Relaxed structures: amorphous In44Sn30Mg26 oxide

A learned potential made each cell by melting and quenching, and DFT then relaxed it at 0 K.

A cell of the glass, with its volume free (In18Mg10O61Sn12), relaxed in r2SCAN+rVV10:
101
Lattice="10.8584 0 0 0 10.8584 0 0 0 10.8584" pbc="T T T"
In 6.83 1.416 0.025
In 2.716 3.127 0.091
In 0.598 5.223 0.06
In 2.409 10.651 0.099
Mg 2.572 7.767 0.508
O 3.713 1.428 0.663
O 9.364 7.905 0.735
O 0.968 1.101 0.896
O 6.617 5.811 0.983
O 9.733 4.542 1.097
Sn 8.48 9.73 1.09
O 7.129 3.046 1.337
O 3.628 9.358 1.277
O 4.11 6.626 1.612
O 1.496 4.064 1.66
O 1.388 6.689 1.687
O 6.592 8.827 1.749
O 8.881 0.874 1.789
O 4.182 3.937 1.861
O 6.042 0.619 2.04
Mg 6.133 4.373 2.442
O 1.17 9.545 2.423
Sn 2.823 5.298 2.581
Mg 5.973 7.117 2.586
In 4.253 1.79 2.678
In 10.658 7.755 2.726
In 10.8 0.341 2.808
Sn 10.409 4.108 2.918
O 9.397 9.474 2.911
Sn 7.548 1.823 3.002
In 2.936 9.023 3.313
O 9.597 6.014 3.416
O 0.289 2.256 3.456
Sn 6.048 9.828 3.48
O 5.926 2.804 3.695
O 8.747 3.261 3.869
O 6.529 5.757 3.923
O 4.713 8.134 3.874
O 4.233 10.671 4.002
O 1.087 4.703 4.204
O 7.38 0.307 4.344
O 3.318 2.436 4.42
O 3.471 5.733 4.436
O 1.477 7.696 4.427
O 7.193 8.365 4.356
Mg 1.537 2.841 4.855
Sn 8.201 6.522 4.874
Mg 8.585 9.685 5.005
O 10.624 10.501 5.168
O 9.533 7.979 5.334
In 5.032 2.812 5.571
In 5.006 6.83 5.593
Sn 1.86 5.921 5.688
In 9.159 3.085 5.934
Sn 0.485 8.641 5.969
Mg 4.109 10.299 5.992
O 0.402 2.346 6.348
O 8.988 5.121 6.327
O 7.06 2.959 6.453
O 2.313 9.547 6.489
O 4.932 4.606 6.593
O 6.877 6.632 6.585
O 4.883 1.05 6.74
O 7.7 10.036 6.848
O 2.036 4.292 6.892
O 0.567 6.826 6.881
O 4.985 8.739 6.934
Sn 10.691 0.507 7.032
O 3.31 6.635 7.13
O 9.051 1.531 7.332
In 7.023 1.007 7.423
In 6.92 4.715 7.63
O 10.646 9.491 7.651
In 6.95 8.414 7.814
Mg 9.808 6.135 7.895
Mg 1.321 2.859 8.087
Sn 3.59 4.777 8.143
In 3.178 8.602 8.233
Mg 4.323 1.278 8.63
O 8.768 7.714 8.612
O 0.827 0.992 8.729
O 3.202 2.834 8.787
O 6.085 1.866 9.073
O 5.386 4.923 9.128
O 8.312 4.985 9.211
O 3.974 10.368 9.389
O 10.818 6.492 9.555
In 10.503 8.601 9.557
O 6.356 7.633 9.825
O 0.677 3.302 9.935
O 3.902 7.639 9.952
O 1.659 8.923 9.983
O 8.709 2.141 10.085
O 2.954 5.163 10.167
Sn 10.49 1.448 10.323
In 8.15 6.707 10.422
O 7.141 10.263 10.459
O 9.899 10.342 10.575
Sn 4.969 6.102 10.655
Mg 8.331 3.858 10.84
In 5.293 9.282 10.782

A cell of the glass, with its volume free (In18Mg11O62Sn12), relaxed in r2SCAN+rVV10:
103
Lattice="10.8681 0 0 0 10.8681 0 0 0 10.8681" pbc="T T T"
In 9.221 7.439 0.049
In 3.395 3.256 0.065
In 6.472 5.357 0.151
In 0.696 4.873 0.291
Sn 10.352 10.38 0.369
O 6.494 2.082 0.521
O 9.954 3.532 0.551
In 3.286 10.626 0.557
O 8.961 0.993 0.744
O 2.224 6.325 0.863
O 5.122 6.847 0.906
O 1.145 0.319 1.006
O 5.475 10.241 0.987
O 2.966 8.714 1.301
O 1.904 3.628 1.453
In 8.118 2.784 1.692
O 10.39 6.399 1.687
O 7.926 7.526 1.674
Sn 1.103 7.808 1.702
In 6.192 8.526 1.749
O 4.493 3.128 2.037
O 7.269 4.756 2.069
O 10.576 9.222 2.115
O 3.299 0.555 2.486
Mg 3.75 6.972 2.467
In 1.126 0.456 3.017
Sn 4.992 1.304 3.125
In 8.617 6.153 3.063
O 9.509 2.436 3.23
Sn 2.796 3.851 3.205
Mg 5.721 4.249 3.251
O 7.819 10.125 3.347
O 2.123 7.713 3.442
O 6.831 2.091 3.5
O 4.05 5.395 3.532
O 5.202 8.086 3.537
Mg 9.529 9.09 3.756
O 1.407 2.347 3.852
O 1.23 4.942 4.04
O 10.307 0.037 4.334
Sn 8.451 1.006 4.419
Mg 3.551 9.244 4.396
O 5.114 10.586 4.393
O 4.034 2.656 4.482
Sn 10.669 3.528 4.545
O 8.254 7.721 4.543
O 9.364 5.113 4.723
Sn 6.627 9.12 4.765
O 2.062 10.521 4.769
O 6.151 4.75 5.055
In 1.518 6.7 5.209
O 10.789 8.247 5.176
Mg 4.798 6.257 5.395
In 2.456 1.744 5.677
O 9.132 2.481 5.755
O 3.305 7.671 5.752
O 7.371 10.794 5.831
Sn 0.56 9.993 6.046
In 7.796 4.127 6.08
Mg 9.445 6.947 6.105
Mg 4.847 3.515 6.177
O 5.962 7.849 6.176
O 0.853 3.189 6.258
O 3.798 5.047 6.672
O 9.787 10.841 6.822
O 4.13 10.118 6.932
O 0.388 6.128 6.971
In 5.853 0.523 7.096
O 3.984 1.936 7.066
O 6.477 2.812 7.118
O 1.384 0.732 7.171
Mg 10.502 1.828 7.187
O 8.171 5.837 7.227
O 1.474 8.902 7.48
Sn 3.561 8.362 7.635
Mg 0.915 4.354 7.846
In 6.892 7.471 8.026
O 9.535 8.226 7.975
O 6.99 9.568 8.316
In 3.141 0.526 8.423
O 10.097 3.374 8.42
Sn 8.898 10.147 8.423
Mg 3.652 5.29 8.549
Sn 0.498 7.498 8.569
O 4.881 7.141 8.693
O 2.425 6.917 8.806
O 8.028 1.166 8.941
Mg 8.904 5.103 8.887
O 5.373 0.835 9.111
In 6.203 2.752 9.225
O 10.471 0.461 9.418
O 2.071 4.262 9.472
O 3.366 9.468 9.499
O 10.452 6.031 9.688
O 7.652 6.588 9.818
O 7.799 3.88 9.915
O 4.913 4.364 9.909
Sn 9.429 2.275 9.959
O 2.984 1.41 10.25
In 3.583 7.556 10.489
O 0.307 8.478 10.526
O 8.617 9.498 10.481
In 6.869 0.172 10.559

A cell of the glass, with its volume free (In18Mg10O61Sn12), relaxed in r2SCAN+rVV10:
101
Lattice="10.8825 0 0 0 10.8825 0 0 0 10.8825" pbc="T T T"
O 8.23 2.154 0.049
O 7.974 4.892 0.035
O 5.214 10.458 0.253
O 0.492 5.102 0.489
Sn 9.263 0.567 0.69
O 2.736 2.293 0.779
O 2.01 10.441 0.848
In 6.627 3.205 0.986
O 4.966 4.763 1.035
O 3.094 7.438 1.138
O 9.894 9.624 1.338
In 9.347 5.141 1.594
Sn 8.295 8.22 1.731
O 10.559 1.684 1.787
In 5.22 6.749 1.802
In 1.355 6.399 1.906
Sn 1.581 1.146 1.998
O 10.098 7.077 1.977
Mg 2.758 9.142 2.064
Mg 5.929 10.832 2.086
O 7.914 0.393 2.199
In 3.732 3.565 2.277
O 6.264 8.711 2.312
O 7.492 6.358 2.427
O 5.411 2.05 2.656
O 7.783 3.565 2.663
Mg 9.489 2.596 3.194
O 10.339 4.379 3.24
O 2.39 5.079 3.231
O 1.56 8.042 3.246
O 4.014 10.048 3.201
In 10.692 9.076 3.259
O 2.553 2.226 3.451
O 1.349 10.669 3.506
O 8.625 8.621 3.672
O 4.97 4.488 3.85
O 4.337 7.223 3.764
Sn 6.495 3.18 4.207
Sn 5.463 8.878 4.233
O 6.163 10.74 4.228
In 4.148 0.949 4.301
In 8.038 6.515 4.44
In 8.192 10.768 4.35
In 1.07 3.879 4.508
O 0.007 1.998 4.647
O 8.248 2.038 4.778
Mg 2.616 8.403 4.891
Sn 3.628 5.62 4.973
O 10.086 10.175 4.989
O 7.368 4.667 5.431
Sn 0.873 0.308 5.454
O 6.804 7.948 5.511
O 5.4 2.103 5.56
O 2.766 3.963 5.769
O 2.189 6.78 5.857
O 4.282 9.054 5.897
O 2.765 0.925 5.983
O 9.359 7.041 5.986
O 10.527 4.145 6.147
Sn 9.609 2.441 6.249
O 1.603 9.458 6.261
O 4.967 6.041 6.406
O 7.894 10.559 6.561
Sn 8.377 8.598 6.851
In 3.675 2.587 7.044
Mg 9.779 5.548 7.149
Mg 5.36 7.839 7.105
O 10.819 1.08 7.177
Sn 6.397 4.928 7.24
In 0.871 7.811 7.393
In 6.532 1.118 7.616
In 3.234 10.13 7.567
O 8.36 2.181 7.797
O 5.566 3.248 7.846
O 10.006 9.035 7.904
O 4.569 0.828 8.098
O 8.189 5.139 8.167
O 7.067 7.93 8.214
Mg 9.317 0.02 8.306
O 0.27 6.09 8.357
O 4.639 8.902 8.652
O 2.532 3.196 8.805
Mg 0.884 1.733 8.888
O 5.667 5.673 8.951
O 2.225 0.356 9.097
O 1.93 8.543 9.051
O 10.714 3.342 9.154
O 7.446 10.745 9.189
In 8.707 3.516 9.463
Sn 1.187 4.752 9.498
In 4.436 4.216 9.747
O 2.923 5.636 9.785
Mg 7.256 6.482 9.775
O 10.419 0.414 9.921
Sn 6.317 9.248 9.886
In 3.551 7.581 9.964
Mg 1.036 9.974 10.084
In 3.858 0.962 10.309
O 5.304 2.488 10.453
O 5.537 7.502 10.739
O 7.974 8.227 10.685

A cell of the glass, with its volume free (In18Mg11O62Sn12), relaxed in r2SCAN+rVV10:
103
Lattice="10.8887 0 0 0 10.8887 0 0 0 10.8887" pbc="T T T"
In 7.664 0.242 0.154
O 1.191 1.907 0.156
Sn 3.884 5.927 0.154
O 9.652 0.996 0.408
In 3.553 9.192 0.356
O 2.557 4.301 0.52
In 3.256 2.285 0.649
O 7.26 2.802 0.608
O 2.471 7.379 0.589
O 1.314 9.827 0.6
O 10.167 3.864 0.718
Mg 7.147 4.906 0.727
Mg 6.584 8.253 0.828
O 3.456 0.262 1.341
Mg 10.518 2.283 1.737
O 7.483 6.657 1.662
O 8.241 9.434 1.707
O 0.028 7.421 1.792
O 6.661 0.526 2.036
O 5.037 9.037 1.99
O 4.267 5.933 2.184
O 4.558 2.501 2.26
In 9.054 7.693 2.481
In 1.474 10.685 2.55
In 6.929 2.494 2.631
O 6.455 4.445 2.558
Sn 4.847 0.028 2.788
O 1 1.706 2.957
O 8.993 1.973 3.103
Mg 4.031 7.644 3.116
O 2.576 9.113 3.236
In 8.762 10.757 3.17
Sn 4.594 4.266 3.338
Mg 1.007 7.9 3.484
Mg 7.093 5.918 3.593
O 10.653 9.716 3.667
O 2.723 3.999 3.987
O 3.398 0.64 4.264
O 7.948 7.582 4.335
O 10.849 6.482 4.357
O 2.621 6.917 4.427
O 5.893 10.81 4.532
O 8.415 4.725 4.586
O 5.706 2.748 4.652
In 1.917 2.165 4.782
In 9.531 2.922 4.918
Sn 1.526 5.348 4.945
O 5.514 5.414 4.853
O 4.954 8.271 4.854
O 8.463 10.598 5.184
In 3.095 9.3 5.315
O 0.501 3.716 5.433
In 6.876 9.076 5.484
O 0.129 1.249 5.711
In 9.275 6.504 5.729
Sn 4.851 1.202 5.751
Sn 10.289 10.148 5.968
In 6.868 4.012 6.069
In 4.479 6.646 6.176
O 1.24 9.523 6.22
O 8.275 2.497 6.463
O 3.258 2.355 6.558
O 2.751 5.281 6.618
O 9.408 8.422 6.647
O 3.89 10.544 6.803
O 8.107 5.457 7.152
O 0.024 5.967 7.227
O 3.087 7.91 7.164
O 6.984 9.814 7.432
Mg 7.713 0.878 7.465
O 5.748 1.511 7.49
O 5.901 7.255 7.545
In 0.237 2 7.67
O 5.494 4.324 7.739
O 9.682 0.11 7.831
Sn 3.521 3.86 7.986
Sn 1.755 6.623 8.046
Mg 2.28 9.652 7.97
Mg 3.981 0.862 8.402
O 1.44 0.482 8.646
O 1.674 3.415 8.563
In 8.666 8.966 8.588
Sn 9.458 5.403 8.686
In 5.451 8.912 8.671
Mg 6.644 5.907 8.761
O 10.142 3.391 8.918
O 3.178 5.64 9.096
O 1.343 8.289 9.053
O 7.671 1.487 9.349
O 8.446 7.033 9.312
O 3.853 10.051 9.378
In 6.214 3.017 9.505
O 4.141 2.451 9.566
O 7.903 4.518 9.689
O 0.327 5.925 9.864
O 6.996 9.424 10.117
Sn 0.261 0.135 10.224
O 10.05 9.29 10.176
Mg 8.877 2.842 10.368
Sn 0.842 3.937 10.382
O 5.528 4.945 10.452
O 4.997 7.647 10.526
Sn 0.557 7.86 10.841

A cell of the glass, with its volume free (In18Mg10O61Sn12), relaxed in r2SCAN+rVV10:
101
Lattice="10.7874 0 0 0 10.7874 0 0 0 10.7874" pbc="T T T"
In 10.136 2.921 0.056
O 6.212 7.971 0.115
O 3.087 8.291 0.154
O 8.734 8.968 0.167
O 10.471 0.938 0.346
O 1.017 6.645 0.57
O 3.541 5.298 0.731
In 1.764 9.996 0.767
In 2.83 2.977 0.877
Mg 5.535 5.067 0.858
Mg 10.192 5.666 1.026
O 0.934 3.771 1.057
Sn 4.67 8.899 1.202
Sn 6.487 1.808 1.311
Sn 7.794 7.905 1.604
O 9.284 4.067 1.79
O 6.412 3.677 2.006
In 9.727 0.25 2.132
O 6.67 6.172 2.133
In 2.333 6.138 2.25
O 0.501 9.667 2.345
O 3.357 10.066 2.255
O 9.27 6.742 2.422
O 7.971 1.182 2.623
O 6.164 8.736 2.662
O 3.377 2.668 2.847
O 3.967 7.473 2.775
O 5.51 1.102 2.866
Mg 0.082 3.455 2.91
O 8.591 9.338 2.945
Sn 7.966 4.788 3.166
O 0.023 1.603 3.447
Mg 3.757 0.815 3.587
Mg 5.383 3.103 3.644
O 1.49 4.689 3.584
In 10.312 8.276 3.607
O 1.423 7.372 3.697
Sn 5.57 6.85 3.843
In 6.863 10.485 3.847
O 4.642 5.044 4.079
In 2.85 8.928 4.126
O 9.667 4.434 4.299
O 7.075 3.562 4.724
In 2.984 3.705 4.705
O 7.349 6.231 4.667
O 4.76 9.951 4.706
O 2.342 0.112 4.802
Sn 0.516 0.808 5.202
In 0.461 5.599 5.204
O 10.43 9.747 5.237
O 4.368 2.199 5.267
O 7.387 8.986 5.53
O 10.208 7.273 5.595
O 5.038 7.479 5.756
O 1.566 2.468 5.943
In 9.032 3.302 5.898
O 6.775 0.567 6.051
O 9.608 1.388 6.129
O 2.421 8.052 6.117
Mg 6.564 5.1 6.166
O 2.248 5.075 6.26
Mg 8.331 7.409 6.266
Mg 5.976 2.325 6.359
Mg 3.079 1.068 6.5
Sn 5.57 9.62 6.507
In 8.667 10.336 6.563
Sn 3.61 6.461 6.748
O 10.506 4.482 6.947
Sn 0.634 8.597 6.903
O 4.815 4.791 6.957
O 1.035 10.639 7.229
O 7.507 3.538 7.303
O 7.308 6.373 7.539
O 4.122 10.587 7.624
Sn 1.392 3.578 7.729
O 9.532 8.605 7.705
O 3.081 2.346 8.145
O 6.402 8.942 8.193
O 5.634 2.005 8.358
O 1.05 7.192 8.44
O 8.716 0.217 8.554
O 3.973 7.026 8.605
In 7.677 1.979 8.78
O 0.149 2.525 8.888
In 4.559 3.928 8.854
In 8.013 5.109 8.959
Mg 5.92 7.14 8.967
In 0.095 0.45 9.053
O 2.465 4.703 9.09
Sn 4.148 0.912 9.376
In 10.163 7.915 9.69
O 5.981 5.227 9.755
Sn 2.443 6.613 9.909
O 0.709 9.465 9.86
In 7.172 9.851 9.871
O 8.349 3.432 10.032
O 9.163 6.221 10.257
O 2.502 0.981 10.574
O 7.461 0.99 10.651
O 5.171 10.462 10.679
O 4.74 2.597 10.765
